Relaxed structures from a DFT study of SiCl adsorbed on Rh(211) precovered with 23.4 Si per nm²

They can include metastable forms and reference structures, such as a clean host or a free molecule. Learned potentials proposed many of the starting structures, and made any amorphous part.

A slab (ClRh72Si26), relaxed in rev-vdW-DF2 with the first 36 atoms held:
99
Lattice="10.4379 0 0 -2.0876 10.227 0 0 0 27.5" pbc="T T F"
Rh 9.394 0.852 6
Rh 7.307 2.557 6
Rh 5.219 4.261 6
Rh 3.131 5.966 6
Rh 1.044 7.67 6
Rh -1.044 9.375 6
Rh 3.479 0 6.778
Rh 1.392 1.704 6.778
Rh -0.696 3.409 6.778
Rh 7.654 5.114 6.778
Rh 5.567 6.818 6.778
Rh 3.479 8.523 6.778
Rh 5.915 0.852 7.556
Rh 3.827 2.557 7.556
Rh 1.74 4.261 7.556
Rh -0.348 5.966 7.556
Rh 8.002 7.67 7.556
Rh 5.915 9.375 7.556
Rh 0 0 8.334
Rh 8.35 1.704 8.334
Rh 6.263 3.409 8.334
Rh 4.175 5.114 8.334
Rh 2.088 6.818 8.334
Rh 0 8.523 8.334
Rh 2.436 0.852 9.112
Rh 0.348 2.557 9.112
Rh 8.698 4.261 9.112
Rh 6.611 5.966 9.112
Rh 4.523 7.67 9.112
Rh 2.436 9.375 9.112
Rh 6.959 0 9.89
Rh 4.871 1.704 9.89
Rh 2.783 3.409 9.89
Rh 0.696 5.114 9.89
Rh -1.392 6.818 9.89
Rh 6.959 8.523 9.89
Rh 9.395 0.861 10.601
Rh 7.28 2.565 10.621
Rh 1.063 7.639 10.632
Rh -1.037 9.371 10.633
Rh 5.214 4.241 10.663
Rh 3.145 5.962 10.674
Rh 1.365 1.69 11.446
Rh 9.73 3.442 11.417
Rh 7.621 5.145 11.433
Rh 3.481 8.491 11.402
Rh 1.382 10.206 11.422
Rh 5.547 6.819 11.456
Rh 1.704 4.234 12.116
Rh 6.002 9.398 12.146
Rh 3.769 2.454 12.208
Rh -0.333 5.984 12.218
Rh 7.999 7.661 12.239
Rh 5.896 0.745 12.357
Rh 8.383 1.739 12.903
Rh 0.037 8.488 12.93
Rh -0.003 0.012 13.033
Rh 6.178 3.332 13.112
Rh 4.125 4.965 13.052
Rh 2.144 6.842 13.27
Si 2.212 9.299 13.546
Rh 8.632 4.349 13.727
Rh 0.392 2.737 13.984
Rh 6.488 6.255 13.969
Rh 4.459 8.575 13.955
Rh 2.568 0.821 14.199
Si 2.003 4.576 14.364
Si 6.746 1.463 14.543
Si 4.204 2.595 14.527
Si 4.165 6.501 14.756
Si 9.345 1.081 14.892
Rh -0.896 6.774 14.926
Si -1.054 9.161 14.851
Si 6.808 4.304 15.194
Rh 7.053 8.799 15.265
Si -0.423 4.422 15.537
Rh 5.111 0.122 15.61
Si 1.166 1.784 16.013
Rh 3.882 4.47 15.963
Rh 1.566 5.956 16.198
Si 7.482 6.628 16.167
Si 4.719 8.686 16.28
Si 2.88 0.071 16.466
Si 0.547 7.995 16.524
Rh 7.741 0.595 16.597
Rh 5.833 2.654 16.573
Si 10.122 0.066 17.026
Si 3.575 6.773 17.247
Si 1.865 3.682 17.254
Si 7.028 4.53 17.649
Si -1.041 6.714 17.63
Si -0.268 4.46 17.851
Si 4.516 0.826 18.054
Si 3.853 3.108 18.221
Si 4.878 5.157 18.329
Si 6.734 1.503 18.569
Si 8.936 0.795 19.008
Si 8.544 3.233 19.072
Cl 8.526 3.985 21.029

A slab (ClRh72Si26), relaxed in rev-vdW-DF2 with the first 36 atoms held:
99
Lattice="10.4379 0 0 -2.0876 10.227 0 0 0 27.5" pbc="T T F"
Rh 9.394 0.852 6
Rh 7.307 2.557 6
Rh 5.219 4.261 6
Rh 3.131 5.966 6
Rh 1.044 7.67 6
Rh -1.044 9.375 6
Rh 3.479 0 6.778
Rh 1.392 1.704 6.778
Rh -0.696 3.409 6.778
Rh 7.654 5.114 6.778
Rh 5.567 6.818 6.778
Rh 3.479 8.523 6.778
Rh 5.915 0.852 7.556
Rh 3.827 2.557 7.556
Rh 1.74 4.261 7.556
Rh -0.348 5.966 7.556
Rh 8.002 7.67 7.556
Rh 5.915 9.375 7.556
Rh 0 0 8.334
Rh 8.35 1.704 8.334
Rh 6.263 3.409 8.334
Rh 4.175 5.114 8.334
Rh 2.088 6.818 8.334
Rh 0 8.523 8.334
Rh 2.436 0.852 9.112
Rh 0.348 2.557 9.112
Rh 8.698 4.261 9.112
Rh 6.611 5.966 9.112
Rh 4.523 7.67 9.112
Rh 2.436 9.375 9.112
Rh 6.959 0 9.89
Rh 4.871 1.704 9.89
Rh 2.783 3.409 9.89
Rh 0.696 5.114 9.89
Rh -1.392 6.818 9.89
Rh 6.959 8.523 9.89
Rh 9.387 0.851 10.609
Rh 7.286 2.567 10.608
Rh 5.185 4.266 10.613
Rh 3.15 5.94 10.608
Rh 1.05 7.654 10.61
Rh -1.042 9.36 10.618
Rh 7.657 5.135 11.435
Rh 5.565 6.809 11.427
Rh 3.499 8.526 11.421
Rh 1.38 1.684 11.457
Rh 9.73 3.402 11.457
Rh 1.379 10.203 11.459
Rh 5.9 0.829 12.223
Rh 3.773 2.499 12.194
Rh 1.709 4.206 12.161
Rh -0.374 5.941 12.22
Rh 7.996 7.68 12.235
Rh 5.929 9.384 12.227
Rh 0.016 0.028 12.946
Rh 6.216 3.451 12.902
Rh 2.122 6.766 12.899
Rh 8.317 1.702 12.958
Rh -0.016 8.463 13.004
Rh 4.184 5.123 13.168
Rh 4.603 7.747 13.802
Rh 8.637 4.247 13.909
Rh 6.655 6.046 13.861
Rh 2.442 9.303 13.851
Rh 2.498 0.886 14.15
Rh 0.446 2.703 14.114
Si 4.4 2.996 14.384
Si 2.097 4.877 14.365
Si 7.039 2.578 14.816
Si 1.111 7.422 14.826
Si 9.311 0.928 14.886
Rh 7.091 8.744 14.949
Si -1.039 9.27 14.914
Rh 6.914 0.218 15.073
Rh -1.173 6.793 15.284
Si 4.141 0.434 15.693
Si -0.261 4.288 15.677
Si 5.216 6.444 15.682
Si 7.556 5.112 15.813
Si 3.515 8.445 15.761
Si 1.166 1.48 16.023
Rh 2.748 3.287 15.983
Rh 5.375 2.213 16.541
Rh 1.412 5.849 16.569
Si 3.63 5.311 17.037
Si 8.055 9.997 17.031
Si 8.137 1.371 17.093
Si 6.344 7.966 17.13
Si -0.527 8.343 17.225
Si 4.729 9.743 17.53
Si 7.158 3.517 17.561
Si 1.773 8.001 17.608
Si 8.319 6.729 17.656
Si 0.309 4.023 17.942
Si 4.51 0.022 18.126
Si 4.003 3.323 18.18
Si 1.824 2.183 18.308
Si 8.69 4.742 18.892
Cl 8.489 4.882 20.961

A slab (ClRh72Si26), relaxed in rev-vdW-DF2 with the first 36 atoms held:
99
Lattice="10.4379 0 0 -2.0876 10.227 0 0 0 27.5" pbc="T T F"
Rh 9.394 0.852 6
Rh 7.307 2.557 6
Rh 5.219 4.261 6
Rh 3.131 5.966 6
Rh 1.044 7.67 6
Rh -1.044 9.375 6
Rh 3.479 0 6.778
Rh 1.392 1.704 6.778
Rh -0.696 3.409 6.778
Rh 7.654 5.114 6.778
Rh 5.567 6.818 6.778
Rh 3.479 8.523 6.778
Rh 5.915 0.852 7.556
Rh 3.827 2.557 7.556
Rh 1.74 4.261 7.556
Rh -0.348 5.966 7.556
Rh 8.002 7.67 7.556
Rh 5.915 9.375 7.556
Rh 0 0 8.334
Rh 8.35 1.704 8.334
Rh 6.263 3.409 8.334
Rh 4.175 5.114 8.334
Rh 2.088 6.818 8.334
Rh 0 8.523 8.334
Rh 2.436 0.852 9.112
Rh 0.348 2.557 9.112
Rh 8.698 4.261 9.112
Rh 6.611 5.966 9.112
Rh 4.523 7.67 9.112
Rh 2.436 9.375 9.112
Rh 6.959 0 9.89
Rh 4.871 1.704 9.89
Rh 2.783 3.409 9.89
Rh 0.696 5.114 9.89
Rh -1.392 6.818 9.89
Rh 6.959 8.523 9.89
Rh 9.367 0.856 10.616
Rh 7.273 2.566 10.623
Rh 3.15 5.933 10.635
Rh 1.064 7.646 10.605
Rh -1.046 9.363 10.622
Rh 5.202 4.258 10.675
Rh 1.36 1.686 11.41
Rh 9.704 3.417 11.44
Rh 7.649 5.138 11.435
Rh 3.508 8.495 11.422
Rh 1.37 10.188 11.405
Rh 5.571 6.819 11.482
Rh 5.825 0.734 12.17
Rh 3.723 2.435 12.186
Rh 1.659 4.171 12.156
Rh -0.342 5.993 12.212
Rh 5.935 9.378 12.223
Rh 8.027 7.696 12.263
Rh 2.14 6.834 12.942
Rh 0.121 8.553 12.945
Rh 0.033 0.122 12.96
Rh 8.315 1.733 12.966
Rh 6.202 3.355 13.055
Rh 4.126 5.059 13.24
Rh 8.774 4.37 13.805
Rh 6.626 6.08 13.926
Rh 4.558 7.862 13.895
Si 6.176 1.327 14.313
Rh 0.359 2.709 14.306
Si 1.997 4.824 14.3
Si 4.185 2.869 14.368
Rh 2.363 0.821 14.534
Rh 2.386 9.279 14.501
Si -1.115 9.177 14.734
Si 9.221 0.884 14.863
Si 1.096 7.25 14.928
Rh 7.058 8.68 14.934
Rh -1.238 6.856 14.954
Si 6.913 4.112 15.127
Si 4.695 6.016 15.336
Rh 7.22 0.074 15.846
Rh 2.62 3.222 16.028
Si 9.339 3.545 15.975
Rh 0.676 5.161 16.217
Si 3.637 8.208 16.178
Rh 4.763 1.445 16.302
Si 0.836 1.492 16.323
Si 7.02 6.722 16.263
Si 1.039 9.751 16.401
Si 7.756 9.737 17.045
Si 5.969 3.338 17.145
Si -0.775 8.265 17.119
Si 7.929 2.071 17.269
Si 4.046 4.786 17.349
Si 9.067 5.97 17.366
Si 2.325 6.463 17.518
Si 3.965 9.943 17.91
Si 1.008 3.275 17.992
Si 3.436 2.585 18.24
Si 3.838 0.216 18.625
Si 8.267 0.254 18.675
Si 0.508 5.528 18.869
Cl 8.911 0.339 20.663

A slab (Rh72Si25), relaxed in rev-vdW-DF2 with the first 36 atoms held:
97
Lattice="10.4379 0 0 -2.0876 10.227 0 0 0 27.5" pbc="T T F"
Rh 9.394 0.852 6
Rh 7.307 2.557 6
Rh 5.219 4.261 6
Rh 3.131 5.966 6
Rh 1.044 7.67 6
Rh -1.044 9.375 6
Rh 3.479 0 6.778
Rh 1.392 1.704 6.778
Rh -0.696 3.409 6.778
Rh 7.654 5.114 6.778
Rh 5.567 6.818 6.778
Rh 3.479 8.523 6.778
Rh 5.915 0.852 7.556
Rh 3.827 2.557 7.556
Rh 1.74 4.261 7.556
Rh -0.348 5.966 7.556
Rh 8.002 7.67 7.556
Rh 5.915 9.375 7.556
Rh 0 0 8.334
Rh 8.35 1.704 8.334
Rh 6.263 3.409 8.334
Rh 4.175 5.114 8.334
Rh 2.088 6.818 8.334
Rh 0 8.523 8.334
Rh 2.436 0.852 9.112
Rh 0.348 2.557 9.112
Rh 8.698 4.261 9.112
Rh 6.611 5.966 9.112
Rh 4.523 7.67 9.112
Rh 2.436 9.375 9.112
Rh 6.959 0 9.89
Rh 4.871 1.704 9.89
Rh 2.783 3.409 9.89
Rh 0.696 5.114 9.89
Rh -1.392 6.818 9.89
Rh 6.959 8.523 9.89
Rh 9.394 0.851 10.644
Rh 3.149 5.958 10.623
Rh 7.294 2.556 10.668
Rh 5.217 4.266 10.667
Rh 1.03 7.669 10.666
Rh -1.056 9.372 10.671
Rh 1.382 1.686 11.432
Rh 9.741 3.403 11.426
Rh 7.626 5.122 11.421
Rh 5.55 6.789 11.473
Rh 3.473 8.5 11.465
Rh 1.343 10.199 11.488
Rh 3.805 2.538 12.119
Rh 1.73 4.27 12.121
Rh 5.888 9.339 12.128
Rh 5.85 0.776 12.214
Rh -0.375 5.965 12.226
Rh 7.967 7.638 12.187
Rh 8.338 1.713 13.036
Rh 2.098 6.805 12.972
Rh 10.419 0.006 13.176
Rh 6.185 3.406 13.163
Rh 4.119 5.066 13.218
Rh -0.065 8.456 13.176
Rh 8.683 4.242 13.704
Rh 0.416 2.784 13.846
Rh 2.525 0.998 13.897
Rh 4.57 7.814 13.913
Rh 2.413 9.321 14.059
Rh 6.812 6.175 14.287
Si 6.249 9.959 14.329
Si 6.362 1.425 14.395
Si 4.085 2.909 14.407
Si 2.035 4.72 14.402
Si 8.222 8.237 14.447
Si 1.24 7.366 15.015
Rh -0.928 6.383 15.074
Si 0.637 1.046 15.328
Si 6.995 4.094 15.315
Si 4.725 6.003 15.321
Si -0.549 3.901 15.67
Si 0.76 9.817 15.7
Si 3.88 9.012 15.916
Rh 4.662 1.143 16.004
Rh 6.394 8.374 16.044
Rh 2.407 2.938 16.177
Rh 7.433 0.679 16.389
Rh 1.242 5.486 16.514
Si 7.699 6.532 16.649
Si 7.749 10.133 17.007
Si 3.591 4.912 17.104
Si 6.539 2.741 17.21
Si 9.016 2.295 17.448
Si -0.475 6.937 17.489
Si -0.433 9.348 17.724
Si 4.198 2.581 17.946
Si 0.684 3.386 17.887
Si 3.785 0.196 18.193
Si 3.393 8.729 18.213
Si 2.52 6.507 18.442
Si 0.496 5.486 19.15
